Relaxed structures: Pm-3m SrTiO3(110) on R-3m RbTbS2(0001)

4 cells of SrTiO3(110) on 6 of RbTbS2(0001), with [001] along [11-20]; the film is strained by +4.1% and −4.4% in the plane and +0.5% along its normal. The learned potential PET-MAD placed the film on the substrate, for up to three pairs of terminations. DFT then relaxed up to 6 Å on each side of the interface, with the rest of the substrate held and the rest of the film rigid, and the same atoms of each slab alone.

The interface (84 O, 18 Rb, 36 S, 28 Sr, 18 Tb and 28 Ti atoms), relaxed in r2SCAN+rVV10:
212
Lattice="-2.031 3.5177 0 -18.2788 -10.5533 0 0 0 57.6" pbc="T T F"
Rb -16.275 -7.052 7.153
Rb -10.182 -3.534 7.153
Rb -4.089 -0.016 7.153
S -18.275 -8.203 9.223
S -14.23 -8.214 9.197
S -12.182 -4.685 9.223
S -8.137 -4.696 9.197
S -6.089 -1.168 9.223
S -2.044 -1.178 9.197
Tb -14.205 -5.857 10.648
Tb -8.112 -2.339 10.648
Tb -2.019 1.179 10.648
Tb -16.272 -9.392 10.693
Tb -10.179 -5.875 10.693
Tb -4.086 -2.357 10.693
S -16.236 -7.026 12.149
S -12.203 -7.043 12.148
S -10.143 -3.508 12.149
S -6.11 -3.525 12.148
S -4.05 0.01 12.149
S -0.018 -0.007 12.148
Rb -18.279 -8.208 14.455
Rb -14.217 -8.208 14.455
Rb -12.186 -4.69 14.455
Rb -8.124 -4.69 14.455
Rb -6.093 -1.173 14.455
Rb -2.031 -1.173 14.455
S -16.248 -9.381 16.782
S -14.217 -5.863 16.782
S -10.155 -5.863 16.782
S -8.124 -2.345 16.782
S -4.062 -2.345 16.782
S -2.031 1.173 16.782
Tb -16.248 -7.035 18.26
Tb -12.186 -7.035 18.26
Tb -10.155 -3.518 18.26
Tb -6.093 -3.518 18.26
Tb -4.062 0 18.26
Tb 0 0 18.26
S -18.279 -8.208 19.738
S -14.217 -8.208 19.738
S -12.186 -4.69 19.738
S -8.124 -4.69 19.738
S -6.093 -1.173 19.738
S -2.031 -1.173 19.738
Rb -16.248 -9.381 22.065
Rb -14.217 -5.863 22.065
Rb -10.155 -5.863 22.065
Rb -8.124 -2.345 22.065
Rb -4.062 -2.345 22.065
Rb -2.031 1.173 22.065
S -6.084 -3.51 24.348
S -0.012 -0.003 24.34
S -16.253 -7.034 24.36
S -10.189 -3.533 24.411
S -4.055 0.007 24.363
S -12.145 -7.006 24.456
Tb -18.316 -8.225 25.831
Tb -6.093 -1.169 25.847
Tb -14.203 -8.195 25.865
Tb -8.108 -4.676 25.852
Tb -2.019 -1.162 25.861
Tb -12.199 -4.691 26.017
S -16.283 -9.395 27.262
S -8.087 -2.32 27.274
S -4.065 -2.344 27.309
S -2.036 1.173 27.323
S -14.284 -5.895 27.363
S -10.09 -5.817 27.444
Rb -16.497 -7.171 29.402
Rb -4.095 -0.014 29.446
Rb -9.854 -3.326 29.517
O -16.321 -9.384 31.744
O -9.381 -0.743 31.672
O -4.726 1.961 31.691
O -11.785 -6.798 31.799
Sr -7.349 -1.858 32.693
O -5.093 -0.618 32.748
O -18.804 -8.446 32.77
Ti -19.537 -6.614 32.827
O -14.239 -5.89 32.806
Sr -11.917 -4.506 32.787
O -9.69 -3.277 32.796
Sr -2.733 0.825 32.806
Ti -13.007 -7.441 32.864
Sr -16.437 -7.128 32.923
Ti -8.5 -4.806 32.898
Ti -3.907 -2.135 32.858
O -7.402 0.397 33.843
O -11.964 -2.246 33.913
O -0.793 -0.413 33.888
O -16.512 -4.856 33.958
O -16.754 -9.652 34.393
O -12.206 -7.023 34.432
O -7.631 -4.377 34.405
O -3.063 -1.726 34.39
O -16.384 -7.132 35.546
Ti -10.835 -6.116 35.529
O -11.803 -4.498 35.532
Ti -6.253 -3.465 35.498
O -7.223 -1.85 35.492
Ti -1.677 -0.834 35.512
O -2.674 0.807 35.5
Ti -15.383 -8.771 35.55
Sr -18.683 -8.387 35.612
Sr -14.116 -5.742 35.622
Sr -9.545 -3.093 35.632
Sr -4.973 -0.448 35.622
O -14.144 -8.147 36.817
O -9.567 -5.506 36.802
O -4.994 -2.861 36.776
O -0.435 -0.22 36.788
O -18.447 -5.966 37.019
O -13.866 -3.325 37.025
O -2.705 -1.549 37.007
O -9.294 -0.678 37.006
Ti -17.638 -10.158 38.308
O -18.654 -8.399 38.308
Ti -13.069 -7.519 38.308
Sr -16.369 -7.08 38.308
O -14.084 -5.761 38.308
Ti -8.499 -4.881 38.308
Sr -11.799 -4.441 38.308
O -9.514 -3.122 38.308
Ti -3.929 -2.243 38.308
Sr -7.23 -1.803 38.308
O -4.945 -0.484 38.308
Sr -2.66 0.835 38.308
O -16.496 -9.498 39.694
O -14.211 -8.179 39.694
O -11.926 -6.86 39.694
O -9.641 -5.541 39.694
O -7.356 -4.221 39.694
O -5.072 -2.902 39.694
O -2.787 -1.583 39.694
O -0.502 -0.264 39.694
Ti -15.353 -8.839 41.081
Sr -18.654 -8.399 41.081
O -16.369 -7.08 41.081
Ti -10.784 -6.2 41.081
Sr -14.084 -5.761 41.081
O -11.799 -4.441 41.081
Ti -6.214 -3.562 41.081
Sr -9.514 -3.122 41.081
O -7.23 -1.803 41.081
Ti -1.644 -0.924 41.081
Sr -4.945 -0.484 41.081
O -2.66 0.835 41.081
O -16.496 -9.498 42.467
O -14.211 -8.179 42.467
O -11.926 -6.86 42.467
O -9.641 -5.541 42.467
O -7.356 -4.221 42.467
O -5.072 -2.902 42.467
O -2.787 -1.583 42.467
O -0.502 -0.264 42.467
Ti -17.638 -10.158 43.853
O -18.654 -8.399 43.853
Ti -13.069 -7.519 43.853
Sr -16.369 -7.08 43.853
O -14.084 -5.761 43.853
Ti -8.499 -4.881 43.853
Sr -11.799 -4.441 43.853
O -9.514 -3.122 43.853
Ti -3.929 -2.243 43.853
Sr -7.23 -1.803 43.853
O -4.945 -0.484 43.853
Sr -2.66 0.835 43.853
O -16.496 -9.498 45.239
O -14.211 -8.179 45.239
O -11.926 -6.86 45.239
O -9.641 -5.541 45.239
O -7.356 -4.221 45.239
O -5.072 -2.902 45.239
O -2.787 -1.583 45.239
O -0.502 -0.264 45.239
Sr -18.613 -8.456 46.551
O -16.38 -7.053 46.625
Sr -14.044 -5.818 46.551
Ti -17.298 -5.418 46.65
O -11.81 -4.415 46.625
Sr -9.474 -3.18 46.551
Ti -12.728 -2.78 46.65
O -7.241 -1.776 46.625
Sr -4.904 -0.541 46.551
Ti -8.159 -0.142 46.65
O -2.671 0.862 46.625
Ti -3.589 2.497 46.65
O -16.71 -9.648 47.779
O -12.14 -7.009 47.779
O -7.57 -4.371 47.779
O -3.001 -1.732 47.779
O -14.472 -8.299 48.213
O -9.903 -5.66 48.213
O -5.333 -3.022 48.213
O -0.763 -0.384 48.213
Ti -19.497 -6.659 49.321
Ti -14.928 -4.021 49.321
Ti -10.358 -1.382 49.321
Ti -5.788 1.256 49.321
O -18.799 -8.45 49.392
Sr -16.39 -7.139 49.426
O -14.23 -5.812 49.392
Sr -11.82 -4.5 49.426
O -9.66 -3.174 49.392
Sr -7.25 -1.862 49.426
O -5.09 -0.536 49.392
Sr -2.68 0.776 49.426
O -16.339 -9.415 50.426
O -11.769 -6.776 50.426
O -7.2 -4.138 50.426
O -2.63 -1.5 50.426

The strained slab of Pm-3m SrTiO3(110) alone (84 O, 28 Sr and 28 Ti atoms), relaxed in r2SCAN+rVV10:
140
Lattice="-2.031 3.5177 0 -18.2788 -10.5533 0 0 0 32" pbc="T T F"
O -16.373 -9.438 6.682
O -11.803 -6.8 6.682
O -7.233 -4.162 6.682
O -2.664 -1.523 6.683
Sr -16.448 -7.104 7.637
Sr -11.879 -4.466 7.637
Sr -7.309 -1.828 7.637
Sr -2.739 0.811 7.637
O -18.779 -8.509 7.739
O -14.21 -5.871 7.739
O -9.64 -3.232 7.739
O -5.07 -0.594 7.739
Ti -17.583 -10.043 7.795
Ti -13.013 -7.405 7.795
Ti -8.444 -4.766 7.795
Ti -3.874 -2.128 7.795
O -16.528 -4.862 8.814
O -11.958 -2.224 8.814
O -7.389 0.414 8.814
O -2.819 3.053 8.814
O -16.773 -9.645 9.355
O -12.203 -7.007 9.355
O -7.634 -4.369 9.355
O -3.064 -1.73 9.355
Ti -15.397 -8.727 10.42
O -16.363 -7.123 10.437
Ti -10.827 -6.089 10.42
O -11.794 -4.485 10.437
Ti -6.258 -3.45 10.42
O -7.224 -1.846 10.437
Ti -1.688 -0.812 10.42
O -2.654 0.792 10.437
Sr -18.685 -8.36 10.525
Sr -14.115 -5.721 10.525
Sr -9.545 -3.083 10.525
Sr -4.976 -0.445 10.525
O -14.133 -8.137 11.714
O -9.563 -5.499 11.714
O -4.993 -2.861 11.714
O -0.423 -0.223 11.714
O -18.426 -5.952 11.941
O -13.856 -3.314 11.942
O -9.287 -0.675 11.942
O -4.717 1.963 11.941
Ti -17.629 -10.151 13.212
O -18.645 -8.392 13.212
Ti -13.059 -7.513 13.212
Sr -16.36 -7.073 13.212
O -14.075 -5.754 13.212
Ti -8.49 -4.874 13.212
Sr -11.79 -4.435 13.212
O -9.505 -3.115 13.212
Ti -3.92 -2.236 13.212
Sr -7.22 -1.796 13.212
O -4.936 -0.477 13.212
Sr -2.651 0.842 13.212
O -16.487 -9.491 14.598
O -14.202 -8.172 14.598
O -11.917 -6.853 14.598
O -9.632 -5.534 14.598
O -7.347 -4.215 14.598
O -5.062 -2.896 14.598
O -2.778 -1.576 14.598
O -0.493 -0.257 14.598
Ti -15.344 -8.832 15.985
Sr -18.645 -8.392 15.985
O -16.36 -7.073 15.985
Ti -10.775 -6.193 15.985
Sr -14.075 -5.754 15.985
O -11.79 -4.435 15.985
Ti -6.205 -3.555 15.985
Sr -9.505 -3.115 15.985
O -7.22 -1.796 15.985
Ti -1.635 -0.917 15.985
Sr -4.936 -0.477 15.985
O -2.651 0.842 15.985
O -16.487 -9.491 17.371
O -14.202 -8.172 17.371
O -11.917 -6.853 17.371
O -9.632 -5.534 17.371
O -7.347 -4.215 17.371
O -5.062 -2.896 17.371
O -2.778 -1.576 17.371
O -0.493 -0.257 17.371
Ti -17.629 -10.151 18.757
O -18.645 -8.392 18.757
Ti -13.059 -7.513 18.757
Sr -16.36 -7.073 18.757
O -14.075 -5.754 18.757
Ti -8.49 -4.874 18.757
Sr -11.79 -4.435 18.757
O -9.505 -3.115 18.757
Ti -3.92 -2.236 18.757
Sr -7.22 -1.796 18.757
O -4.936 -0.477 18.757
Sr -2.651 0.842 18.757
O -16.487 -9.491 20.143
O -14.202 -8.172 20.143
O -11.917 -6.853 20.143
O -9.632 -5.534 20.143
O -7.347 -4.215 20.143
O -5.062 -2.896 20.143
O -2.778 -1.576 20.143
O -0.493 -0.257 20.143
Sr -18.604 -8.45 21.455
O -16.371 -7.046 21.529
Sr -14.034 -5.811 21.455
O -11.801 -4.408 21.529
Sr -9.465 -3.173 21.455
O -7.232 -1.77 21.529
Sr -4.895 -0.535 21.455
O -2.662 0.869 21.529
Ti -17.289 -5.412 21.554
Ti -12.719 -2.773 21.554
Ti -8.15 -0.135 21.554
Ti -3.58 2.503 21.554
O -16.701 -9.641 22.683
O -12.131 -7.002 22.683
O -7.561 -4.364 22.683
O -2.992 -1.726 22.683
O -14.463 -8.292 23.117
O -9.894 -5.654 23.117
O -5.324 -3.015 23.117
O -0.754 -0.377 23.117
Ti -19.488 -6.652 24.225
Ti -14.919 -4.014 24.225
Ti -10.349 -1.376 24.225
Ti -5.779 1.263 24.225
O -18.79 -8.444 24.296
Sr -16.38 -7.132 24.33
O -14.221 -5.805 24.296
Sr -11.811 -4.494 24.33
O -9.651 -3.167 24.296
Sr -7.241 -1.855 24.33
O -5.081 -0.529 24.296
Sr -2.671 0.783 24.33
O -16.33 -9.408 25.33
O -11.76 -6.769 25.33
O -7.191 -4.131 25.33
O -2.621 -1.493 25.33
